Relaxed structures: Pnma CaTiO3(010) on C2/m As2Te3(001)

3 cells of CaTiO3(010) on 3 of As2Te3(001), with [10-1] along [1-10]; the film is strained by +2.6% and −1.7% in the plane and +0.0% along its normal. The learned potential PET-MAD placed the film on the substrate, for up to three pairs of terminations. DFT then relaxed up to 6 Å on each side of the interface, with the rest of the substrate held and the rest of the film rigid, and the same atoms of each slab alone.

The interface (36 As, 30 Ca, 90 O, 54 Te and 30 Ti atoms), relaxed in r2SCAN+rVV10:
240
Lattice="2.0108 7.3267 0 -12.0649 0 0 0 0 61.44" pbc="T T F"
As -10.04 6.978 6.596
As -6.018 6.978 6.596
As -1.996 6.978 6.596
Te -8.04 2.103 7.443
Te -4.019 2.103 7.443
Te 0.003 2.103 7.443
Te -8.029 5.908 8.034
Te -4.007 5.908 8.034
Te 0.014 5.908 8.034
As -10.057 1.299 9.412
As -6.036 1.299 9.412
As -2.014 1.299 9.412
Te -10.053 3.805 10.509
Te -6.032 3.805 10.509
Te -2.01 3.805 10.509
Te -8.045 0.297 11.165
Te -4.023 0.297 11.165
Te -0.002 0.297 11.165
As -8.043 2.824 12.261
As -4.022 2.824 12.261
As 0 2.824 12.261
Te -8.043 5.442 13.721
Te -4.022 5.442 13.721
Te 0 5.442 13.721
Te -10.054 1.92 14.193
Te -6.032 1.92 14.193
Te -2.011 1.92 14.193
As -10.054 4.353 15.219
As -6.032 4.353 15.219
As -2.011 4.353 15.219
As -8.043 0.545 16.473
As -4.022 0.545 16.473
As 0 0.545 16.473
Te -8.043 2.978 17.499
Te -4.022 2.978 17.499
Te 0 2.978 17.499
Te -8.043 6.782 17.971
Te -4.022 6.782 17.971
Te 0 6.782 17.971
As -10.054 2.074 19.43
As -6.032 2.074 19.43
As -2.011 2.074 19.43
Te -10.054 4.606 20.516
Te -6.032 4.606 20.516
Te -2.011 4.606 20.516
Te -8.043 1.101 21.166
Te -4.022 1.101 21.166
Te 0 1.101 21.166
As -8.043 3.634 22.251
As -4.022 3.634 22.251
As 0 3.634 22.251
Te -8.043 6.252 23.711
Te -4.022 6.252 23.711
Te 0 6.252 23.711
Te -10.054 2.729 24.182
Te -6.032 2.729 24.182
Te -2.011 2.729 24.182
As -10.054 5.162 25.209
As -6.032 5.162 25.209
As -2.011 5.162 25.209
As -8.043 1.354 26.462
As -4.022 1.354 26.462
As 0 1.354 26.462
Te -8.043 3.788 27.489
Te -4.022 3.788 27.489
Te 0 3.788 27.489
Te -10.054 0.265 27.961
Te -6.032 0.265 27.961
Te -2.011 0.265 27.961
As -10.054 2.883 29.42
As -6.032 2.883 29.42
As -2.011 2.883 29.42
Te -10.023 5.376 30.542
Te -1.995 5.39 30.51
Te -6.051 5.415 30.557
Te 0.021 1.846 31.098
Te -4.013 1.942 31.133
Te -8.034 1.936 31.217
As -0.063 4.334 32.169
As -8.098 4.379 32.312
As -4.1 4.523 32.325
Te -0.035 7.098 33.282
Te -3.981 7.176 33.527
Te -8.214 7.15 34.099
Te -10.054 3.487 34.218
Te -2.012 3.578 34.167
Te -6.006 3.618 34.363
As -1.987 6.126 34.825
As -10.398 5.951 34.963
As -6.341 5.926 35.66
O -7.08 5.375 37.188
O -4.163 0.841 37.497
O -7.273 2.228 37.495
O 0.442 3.205 37.525
O -2.561 4.734 37.523
O -9.884 7.235 37.548
Ca -6.338 0.14 37.568
Ca -10.21 1.386 37.556
Ca -1.774 2.571 37.566
Ca -5.46 3.558 37.658
Ca -9.286 4.947 37.667
Ca -0.814 6.194 37.667
O -8.533 0.443 38.943
O -4.755 5.615 38.936
O -1.998 0.774 39.088
O -3.812 2.979 39.129
O -9.394 3.161 39.084
O 0.873 5.42 39.079
Ti -4.005 1.079 39.34
Ti -7.722 2.281 39.276
Ti 0.607 3.503 39.349
Ti -3.034 4.754 39.308
Ti 1.687 7.222 39.318
Ti -6.671 5.949 39.44
O -5.891 1.28 39.637
O -6.793 3.957 39.605
O -8.543 6.113 39.636
O -11.484 1.541 39.708
O -1.231 3.735 39.68
O -2.127 6.425 39.661
O -6.324 6.234 41.228
Ca -9.955 0.796 41.308
O -3.675 1.323 41.292
Ca -1.46 2.02 41.318
O -8.05 2.122 41.268
Ca -5.236 3.182 41.29
O 1.012 3.78 41.293
Ca -8.862 4.444 41.294
O -3.415 4.635 41.278
Ca -0.535 5.656 41.301
Ca -4.081 6.943 41.31
O 1.346 7.032 41.289
O -11.545 1.552 42.844
O -6.853 3.994 42.844
O -2.161 6.436 42.844
O -5.903 1.345 42.87
O -1.211 3.787 42.87
O -8.584 6.229 42.87
Ti -3.972 1.032 43.166
Ti -7.657 2.254 43.167
Ti 0.72 3.474 43.166
Ti -2.965 4.696 43.167
Ti -6.653 5.916 43.166
Ti 1.727 7.138 43.167
O -8.464 0.516 43.487
O -2.038 0.72 43.46
O -3.772 2.958 43.487
O -9.411 3.163 43.46
O 0.92 5.401 43.487
O -4.719 5.605 43.46
Ca -6.487 0.022 45.072
O -4.264 0.735 45.071
Ca -10.072 1.299 45.071
O -7.246 2.36 45.071
Ca -1.795 2.464 45.072
O 0.428 3.177 45.071
Ca -5.38 3.741 45.071
O -2.554 4.802 45.071
Ca -9.168 4.907 45.072
O -6.945 5.62 45.071
Ca -0.689 6.183 45.071
O -9.927 7.244 45.071
O -8.462 0.515 46.654
O -2.037 0.721 46.68
O -3.77 2.958 46.654
O -9.41 3.163 46.68
O 0.922 5.4 46.654
O -4.718 5.606 46.68
Ti -3.972 1.031 46.978
Ti -7.659 2.254 46.976
Ti 0.72 3.473 46.978
Ti -2.967 4.697 46.976
Ti -6.653 5.916 46.978
Ti 1.724 7.139 46.976
O -5.902 1.343 47.273
O -11.541 1.551 47.298
O -1.21 3.785 47.273
O -6.849 3.993 47.298
O -8.583 6.228 47.273
O -2.157 6.435 47.298
Ca -9.936 0.766 48.883
O -3.677 1.331 48.882
Ca -1.455 2.041 48.882
O -8.067 2.148 48.881
Ca -5.244 3.209 48.883
O 1.015 3.773 48.882
Ca -8.828 4.483 48.882
O -3.376 4.591 48.881
Ca -0.552 5.651 48.883
O -6.358 6.216 48.882
Ca -4.136 6.925 48.882
O 1.316 7.033 48.881
O -11.573 1.572 50.421
O -6.881 4.015 50.421
O -2.189 6.457 50.421
O -5.935 1.369 50.45
O -1.243 3.811 50.45
O -8.616 6.253 50.45
Ti -3.894 0.96 50.75
Ti -7.608 2.162 50.738
Ti 0.798 3.403 50.75
Ti -2.916 4.605 50.738
Ti -6.575 5.845 50.75
Ti 1.776 7.047 50.738
O -8.488 0.534 51.107
O -2.067 0.742 51.069
O -3.796 2.976 51.107
O -9.44 3.184 51.069
O 0.896 5.418 51.107
O -4.748 5.627 51.069
O -4.29 0.722 52.663
O -7.232 2.39 52.659
O 0.402 3.164 52.663
O -2.54 4.832 52.659
O -6.971 5.607 52.663
O -9.913 7.274 52.659
Ca -10.004 1.266 52.814
Ca -1.83 2.418 52.783
Ca -5.312 3.709 52.814
Ca -9.202 4.86 52.783
Ca -0.62 6.151 52.814
Ca -4.511 7.303 52.783
O -8.305 0.434 54.311
O -1.997 0.572 54.268
O -3.613 2.876 54.311
O -9.37 3.014 54.268
O 1.079 5.319 54.311
O -4.678 5.456 54.268
Ti -4.134 1.068 54.47
Ti -7.636 2.407 54.458
Ti 0.558 3.511 54.47
Ti -2.944 4.849 54.458
Ti -6.815 5.953 54.47
Ti 1.748 7.292 54.458
O -5.858 1.386 54.776
O -1.166 3.828 54.776
O -8.539 6.27 54.776
O -11.555 1.558 54.87
O -6.864 4 54.87
O -2.172 6.442 54.87

The strained slab of Pnma CaTiO3(010) alone (30 Ca, 90 O and 30 Ti atoms), relaxed in r2SCAN+rVV10:
150
Lattice="2.0108 7.3267 0 -12.0649 0 0 0 0 30.72" pbc="T T F"
O -4.195 0.746 6.668
O -7.247 2.306 6.665
O 0.497 3.189 6.668
O -2.555 4.747 6.665
O -6.876 5.631 6.668
O -9.929 7.19 6.665
Ca -6.415 0.158 6.866
Ca -10.207 1.314 6.881
Ca -1.723 2.6 6.866
Ca -5.515 3.756 6.881
Ca -9.097 5.042 6.866
Ca -0.823 6.198 6.881
O -8.493 0.544 8.251
O -1.992 0.783 8.262
O -3.801 2.986 8.251
O -9.365 3.225 8.262
O 0.891 5.429 8.251
O -4.674 5.667 8.262
Ti -4.013 1.105 8.514
Ti -7.701 2.342 8.505
Ti 0.679 3.547 8.515
Ti -3.009 4.784 8.505
Ti -6.694 5.99 8.515
Ti 1.682 7.226 8.505
O -5.877 1.293 8.834
O -11.456 1.535 8.848
O -1.185 3.736 8.834
O -6.764 3.977 8.848
O -8.558 6.178 8.834
O -2.072 6.419 8.849
Ca -9.91 0.777 10.496
O -3.658 1.346 10.458
Ca -1.445 2.045 10.501
O -8.042 2.167 10.454
Ca -5.218 3.219 10.496
O 1.034 3.788 10.458
Ca -8.818 4.488 10.5
O -3.35 4.61 10.454
Ca -0.526 5.662 10.496
O -6.339 6.23 10.458
Ca -4.126 6.93 10.501
O 1.342 7.052 10.454
O -11.527 1.565 12.025
O -6.835 4.008 12.025
O -2.144 6.45 12.025
O -5.886 1.359 12.051
O -1.194 3.801 12.051
O -8.567 6.243 12.051
Ti -3.954 1.046 12.347
Ti -7.639 2.268 12.348
Ti 0.737 3.488 12.347
Ti -2.948 4.71 12.348
Ti -6.636 5.93 12.347
Ti 1.744 7.152 12.348
O -2.021 0.734 12.641
O -9.394 3.177 12.641
O -4.702 5.619 12.641
O -8.447 0.53 12.669
O -3.755 2.972 12.669
O 0.937 5.414 12.669
Ca -6.47 0.036 14.253
O -4.247 0.749 14.252
Ca -10.055 1.313 14.252
O -7.229 2.374 14.252
Ca -1.778 2.478 14.253
O 0.445 3.192 14.252
Ca -5.363 3.755 14.252
O -2.537 4.816 14.252
Ca -9.151 4.921 14.253
O -6.928 5.634 14.252
Ca -0.671 6.197 14.252
O -9.91 7.258 14.252
O -8.444 0.529 15.835
O -3.752 2.972 15.835
O 0.939 5.414 15.835
O -2.02 0.735 15.861
O -9.393 3.177 15.861
O -4.701 5.62 15.861
Ti -3.955 1.045 16.159
Ti -7.642 2.268 16.157
Ti 0.737 3.487 16.159
Ti -2.95 4.711 16.157
Ti -6.636 5.93 16.159
Ti 1.742 7.153 16.157
O -5.884 1.357 16.454
O -11.524 1.565 16.479
O -1.192 3.799 16.454
O -6.832 4.007 16.479
O -8.565 6.242 16.454
O -2.14 6.449 16.479
Ca -9.919 0.78 18.064
O -3.659 1.345 18.063
Ca -1.438 2.055 18.063
O -8.05 2.162 18.062
Ca -5.227 3.223 18.064
O 1.032 3.787 18.063
Ca -8.811 4.497 18.063
O -3.358 4.605 18.062
Ca -0.535 5.665 18.064
O -6.34 6.23 18.063
Ca -4.119 6.939 18.063
O 1.334 7.047 18.062
O -5.918 1.383 19.631
O -11.556 1.586 19.602
O -1.226 3.825 19.631
O -6.864 4.029 19.602
O -8.599 6.267 19.631
O -2.172 6.471 19.602
Ti -3.876 0.974 19.931
Ti -7.59 2.176 19.92
Ti 0.816 3.417 19.931
Ti -2.898 4.619 19.92
Ti -6.557 5.859 19.931
Ti 1.794 7.061 19.92
O -2.05 0.756 20.25
O -9.423 3.198 20.25
O -4.731 5.641 20.25
O -8.47 0.548 20.288
O -3.778 2.99 20.288
O 0.914 5.432 20.288
O -4.272 0.736 21.844
O -7.214 2.404 21.84
O 0.42 3.178 21.844
O -2.523 4.846 21.84
O -6.953 5.621 21.844
O -9.896 7.288 21.84
Ca -9.986 1.28 21.995
Ca -1.812 2.432 21.965
Ca -5.294 3.723 21.995
Ca -9.185 4.874 21.965
Ca -0.602 6.165 21.995
Ca -4.493 7.317 21.965
O -1.979 0.586 23.449
O -9.352 3.028 23.449
O -4.66 5.47 23.449
O -8.287 0.448 23.492
O -3.595 2.89 23.492
O 1.096 5.333 23.492
Ti -7.618 2.421 23.64
Ti -2.926 4.863 23.64
Ti 1.766 7.306 23.64
Ti -4.116 1.082 23.651
Ti 0.576 3.525 23.651
Ti -6.797 5.967 23.651
O -5.84 1.4 23.958
O -1.148 3.842 23.958
O -8.521 6.284 23.958
O -11.538 1.572 24.051
O -6.846 4.014 24.051
O -2.154 6.456 24.051

The interface (36 As, 30 Ca, 90 O, 54 Te and 30 Ti atoms), relaxed in r2SCAN+rVV10:
240
Lattice="2.0108 7.3267 0 -12.0649 0 0 0 0 61.44" pbc="T T F"
As -10.04 6.978 6.698
As -6.018 6.978 6.698
As -1.996 6.978 6.698
Te -8.04 2.103 7.545
Te -4.019 2.103 7.545
Te 0.003 2.103 7.545
Te -8.029 5.908 8.135
Te -4.007 5.908 8.135
Te 0.014 5.908 8.135
As -10.057 1.299 9.514
As -6.036 1.299 9.514
As -2.014 1.299 9.514
Te -10.053 3.805 10.611
Te -6.032 3.805 10.611
Te -2.01 3.805 10.611
Te -8.045 0.297 11.267
Te -4.023 0.297 11.267
Te -0.002 0.297 11.267
As -8.043 2.824 12.363
As -4.022 2.824 12.363
As 0 2.824 12.363
Te -8.043 5.442 13.822
Te -4.022 5.442 13.822
Te 0 5.442 13.822
Te -10.054 1.92 14.294
Te -6.032 1.92 14.294
Te -2.011 1.92 14.294
As -10.054 4.353 15.32
As -6.032 4.353 15.32
As -2.011 4.353 15.32
As -8.043 0.545 16.574
As -4.022 0.545 16.574
As 0 0.545 16.574
Te -8.043 2.978 17.601
Te -4.022 2.978 17.601
Te 0 2.978 17.601
Te -8.043 6.782 18.072
Te -4.022 6.782 18.072
Te 0 6.782 18.072
As -10.054 2.074 19.532
As -6.032 2.074 19.532
As -2.011 2.074 19.532
Te -10.054 4.606 20.617
Te -6.032 4.606 20.617
Te -2.011 4.606 20.617
Te -8.043 1.101 21.267
Te -4.022 1.101 21.267
Te 0 1.101 21.267
As -8.043 3.634 22.352
As -4.022 3.634 22.352
As 0 3.634 22.352
Te -8.043 6.252 23.812
Te -4.022 6.252 23.812
Te 0 6.252 23.812
Te -10.054 2.729 24.284
Te -6.032 2.729 24.284
Te -2.011 2.729 24.284
As -10.054 5.162 25.31
As -6.032 5.162 25.31
As -2.011 5.162 25.31
As -8.043 1.354 26.564
As -4.022 1.354 26.564
As 0 1.354 26.564
Te -8.043 3.788 27.59
Te -4.022 3.788 27.59
Te 0 3.788 27.59
Te -10.054 0.265 28.062
Te -6.032 0.265 28.062
Te -2.011 0.265 28.062
As -10.054 2.883 29.522
As -6.032 2.883 29.522
As -2.011 2.883 29.522
Te -10.046 5.354 30.655
Te -5.978 5.389 30.678
Te -2.043 5.403 30.653
Te -8.004 1.863 31.234
Te -0.033 1.876 31.189
Te -4.001 1.949 31.297
As 0.105 4.311 32.357
As -7.996 4.395 32.404
As -3.98 4.451 32.386
Te -8.15 7.123 33.413
Te 0.115 7.066 33.712
Te -3.874 7.216 33.81
Te -10.01 3.424 34.166
Te -1.958 3.557 34.569
Te -6.032 3.738 34.588
As -9.879 5.945 34.95
As -1.882 6.078 35.135
As -5.94 6.251 35.38
O -5.149 5.999 37.099
O -8.792 0.964 37.433
O -2.523 1.135 37.387
O -4.154 3.405 37.531
O -9.827 3.608 37.456
O 0.503 5.874 37.531
Ti -2.406 3.122 37.685
Ti -9.815 5.586 37.723
Ti -1.285 6.885 37.741
Ti -7.07 0.674 37.822
Ti -10.607 1.999 37.767
Ti -5.982 4.281 37.779
O -11.282 0.034 37.948
O -5.057 0.158 37.997
O -0.267 2.59 37.953
O -1.929 4.894 38.007
O -7.624 5.056 37.956
O -6.612 2.478 38.067
Ca -0.945 0.844 39.405
Ca -4.716 1.996 39.521
Ca -8.363 3.35 39.494
Ca -0.11 4.444 39.45
Ca -3.563 5.698 39.503
Ca -7.521 6.883 39.477
O -7.297 0.199 39.556
O -10.205 1.95 39.574
O -2.516 2.737 39.569
O -5.523 4.455 39.557
O -9.932 5.223 39.587
O -0.885 6.871 39.594
O -11.465 0.112 41.135
O -6.768 2.541 41.104
O -5.061 0.313 41.173
O -0.327 2.763 41.177
O -2.067 4.98 41.152
O -7.718 5.201 41.17
Ti -6.884 0.538 41.497
Ti -10.591 1.752 41.497
Ti -2.164 2.991 41.46
Ti -5.903 4.187 41.491
Ti -9.567 5.442 41.477
Ti -1.181 6.641 41.493
O -8.904 0.937 41.786
O -2.481 1.141 41.823
O -4.225 3.374 41.756
O -9.838 3.582 41.805
O 0.481 5.823 41.79
O -5.157 6.022 41.825
Ca -0.845 0.337 43.363
O -6.65 0.902 43.362
Ca -4.429 1.611 43.362
O -11.041 1.719 43.361
Ca -8.218 2.779 43.363
O -1.958 3.344 43.362
Ca 0.263 4.054 43.362
O -6.349 4.161 43.361
Ca -3.526 5.221 43.363
O -9.332 5.786 43.362
Ca -7.11 6.496 43.362
O -1.657 6.603 43.361
O -2.454 1.122 44.946
O -9.826 3.564 44.946
O -5.135 6.007 44.946
O -8.877 0.915 44.971
O -4.185 3.357 44.971
O 0.507 5.8 44.971
Ti -6.946 0.602 45.267
Ti -10.63 1.824 45.268
Ti -2.254 3.045 45.267
Ti -5.939 4.266 45.268
Ti -9.627 5.487 45.267
Ti -1.247 6.709 45.268
O -11.438 0.087 45.589
O -5.012 0.291 45.562
O -6.746 2.529 45.589
O -0.32 2.733 45.562
O -2.054 4.971 45.589
O -7.693 5.176 45.562
O -7.238 0.306 47.173
Ca -0.981 0.869 47.172
O -10.22 1.93 47.173
Ca -4.769 2.035 47.173
O -2.546 2.748 47.173
Ca -8.354 3.312 47.172
O -5.528 4.373 47.173
Ca -0.077 4.477 47.173
O -9.919 5.19 47.173
Ca -3.662 5.754 47.172
O -0.836 6.815 47.173
Ca -7.45 6.92 47.173
O -11.435 0.086 48.756
O -5.011 0.292 48.781
O -6.743 2.528 48.756
O -0.319 2.734 48.781
O -2.052 4.97 48.756
O -7.692 5.176 48.781
Ti -6.946 0.602 49.08
Ti -10.633 1.825 49.078
Ti -2.254 3.044 49.08
Ti -5.941 4.267 49.078
Ti -9.627 5.486 49.08
Ti -1.249 6.71 49.078
O -8.875 0.914 49.375
O -2.45 1.121 49.399
O -4.183 3.356 49.375
O -9.823 3.563 49.399
O 0.509 5.798 49.375
O -5.131 6.006 49.399
Ca -0.836 0.341 50.931
Ca -4.443 1.609 50.928
Ca -8.209 2.783 50.931
Ca 0.249 4.051 50.928
Ca -3.517 5.225 50.931
Ca -7.124 6.493 50.928
O -6.65 0.902 50.958
O -11.034 1.727 50.961
O -1.958 3.344 50.958
O -6.342 4.17 50.961
O -9.332 5.786 50.958
O -1.65 6.612 50.961
O -8.865 0.857 52.596
O -2.386 1.091 52.578
O -4.173 3.3 52.596
O -9.759 3.533 52.578
O 0.519 5.742 52.596
O -5.067 5.975 52.578
Ti -7.003 0.659 52.911
Ti -10.688 1.899 52.921
Ti -2.311 3.102 52.911
Ti -5.996 4.341 52.921
Ti -9.684 5.544 52.911
Ti -1.304 6.783 52.921
O -11.466 0.092 53.17
O -4.983 0.323 53.162
O -6.774 2.534 53.17
O -0.291 2.766 53.162
O -2.083 4.976 53.17
O -7.664 5.208 53.162
Ca -1.125 0.863 54.539
Ca -8.498 3.305 54.539
Ca -3.806 5.748 54.539
Ca -4.713 2.148 54.557
Ca -0.021 4.591 54.557
Ca -7.394 7.033 54.557
O -7.18 0.306 54.754
O -10.244 1.861 54.757
O -2.488 2.749 54.754
O -5.552 4.303 54.757
O -9.861 5.191 54.754
O -0.86 6.745 54.757

The strained slab of Pnma CaTiO3(010) alone (30 Ca, 90 O and 30 Ti atoms), relaxed in r2SCAN+rVV10:
150
Lattice="2.0108 7.3267 0 -12.0649 0 0 0 0 30.72" pbc="T T F"
O -2.472 1.13 6.664
O -9.845 3.572 6.664
O -5.152 6.015 6.663
O -8.831 0.962 6.757
O -4.139 3.404 6.756
O 0.553 5.846 6.757
Ti -7.104 0.639 7.063
Ti -10.609 1.977 7.074
Ti -2.412 3.081 7.063
Ti -5.917 4.419 7.074
Ti -9.785 5.523 7.063
Ti -1.226 6.861 7.074
O -11.276 0.006 7.231
O -6.584 2.448 7.231
O -1.893 4.891 7.231
O -4.976 0.14 7.266
O -0.284 2.582 7.266
O -7.657 5.024 7.265
Ca -0.911 0.835 8.716
Ca -4.803 1.989 8.746
Ca -8.283 3.276 8.716
Ca -0.11 4.431 8.745
Ca -3.592 5.72 8.717
Ca -7.483 6.872 8.745
O -7.271 0.299 8.869
O -10.211 1.971 8.873
O -2.579 2.742 8.869
O -5.519 4.413 8.873
O -9.952 5.183 8.869
O -0.827 6.855 8.873
O -11.46 0.104 10.424
O -6.767 2.546 10.424
O -2.075 4.988 10.424
O -5.043 0.316 10.46
O -0.351 2.759 10.46
O -7.724 5.201 10.46
Ti -6.866 0.535 10.779
Ti -10.578 1.735 10.794
Ti -2.174 2.977 10.78
Ti -5.885 4.179 10.795
Ti -9.547 5.417 10.78
Ti -1.193 6.621 10.795
O -8.91 0.941 11.089
O -2.482 1.143 11.12
O -4.218 3.383 11.089
O -9.855 3.586 11.12
O 0.474 5.825 11.089
O -5.163 6.028 11.12
Ca -0.845 0.337 12.659
O -6.65 0.902 12.658
Ca -4.429 1.612 12.658
O -11.041 1.719 12.657
Ca -8.218 2.78 12.659
O -1.958 3.345 12.658
Ca 0.263 4.054 12.658
O -6.349 4.162 12.657
Ca -3.526 5.222 12.659
O -9.331 5.787 12.658
Ca -7.11 6.496 12.658
O -1.657 6.604 12.657
O -2.453 1.123 14.242
O -9.826 3.565 14.242
O -5.135 6.007 14.242
O -8.876 0.916 14.267
O -4.184 3.358 14.267
O 0.507 5.8 14.267
Ti -6.945 0.603 14.563
Ti -10.63 1.825 14.564
Ti -2.253 3.045 14.563
Ti -5.939 4.267 14.564
Ti -9.627 5.487 14.563
Ti -1.247 6.709 14.564
O -11.438 0.087 14.885
O -5.012 0.291 14.858
O -6.746 2.529 14.885
O -0.32 2.734 14.858
O -2.054 4.971 14.885
O -7.693 5.176 14.858
O -7.238 0.306 16.469
Ca -0.981 0.87 16.468
O -10.22 1.931 16.469
Ca -4.769 2.035 16.469
O -2.546 2.748 16.469
Ca -8.354 3.312 16.468
O -5.528 4.373 16.469
Ca -0.077 4.478 16.469
O -9.919 5.191 16.469
Ca -3.662 5.754 16.468
O -0.836 6.815 16.469
Ca -7.45 6.92 16.469
O -11.435 0.086 18.052
O -5.011 0.292 18.077
O -6.743 2.529 18.052
O -0.319 2.735 18.077
O -2.051 4.971 18.052
O -7.692 5.177 18.077
Ti -6.946 0.602 18.375
Ti -10.633 1.825 18.373
Ti -2.254 3.044 18.375
Ti -5.941 4.268 18.373
Ti -9.627 5.487 18.375
Ti -1.249 6.71 18.373
O -8.875 0.914 18.671
O -2.45 1.122 18.695
O -4.183 3.356 18.671
O -9.823 3.564 18.695
O 0.509 5.799 18.671
O -5.131 6.006 18.695
Ca -0.836 0.341 20.227
Ca -4.443 1.609 20.224
Ca -8.209 2.783 20.227
Ca 0.249 4.051 20.224
Ca -3.517 5.226 20.227
Ca -7.124 6.494 20.224
O -6.65 0.902 20.254
O -11.033 1.728 20.257
O -1.958 3.344 20.254
O -6.342 4.17 20.257
O -9.331 5.786 20.254
O -1.65 6.612 20.257
O -8.865 0.858 21.892
O -2.386 1.091 21.874
O -4.173 3.3 21.892
O -9.759 3.534 21.874
O 0.519 5.742 21.892
O -5.067 5.976 21.874
Ti -7.003 0.66 22.207
Ti -10.688 1.899 22.216
Ti -2.311 3.102 22.207
Ti -5.996 4.341 22.216
Ti -9.684 5.544 22.207
Ti -1.304 6.784 22.216
O -11.466 0.092 22.466
O -4.983 0.324 22.458
O -6.774 2.534 22.466
O -0.291 2.766 22.458
O -2.083 4.977 22.466
O -7.664 5.208 22.458
Ca -1.125 0.864 23.835
Ca -8.498 3.306 23.835
Ca -3.806 5.748 23.835
Ca -4.713 2.149 23.852
Ca -0.021 4.591 23.852
Ca -7.394 7.033 23.852
O -7.18 0.307 24.05
O -10.244 1.861 24.053
O -2.488 2.749 24.05
O -5.552 4.303 24.053
O -9.861 5.191 24.05
O -0.86 6.746 24.053
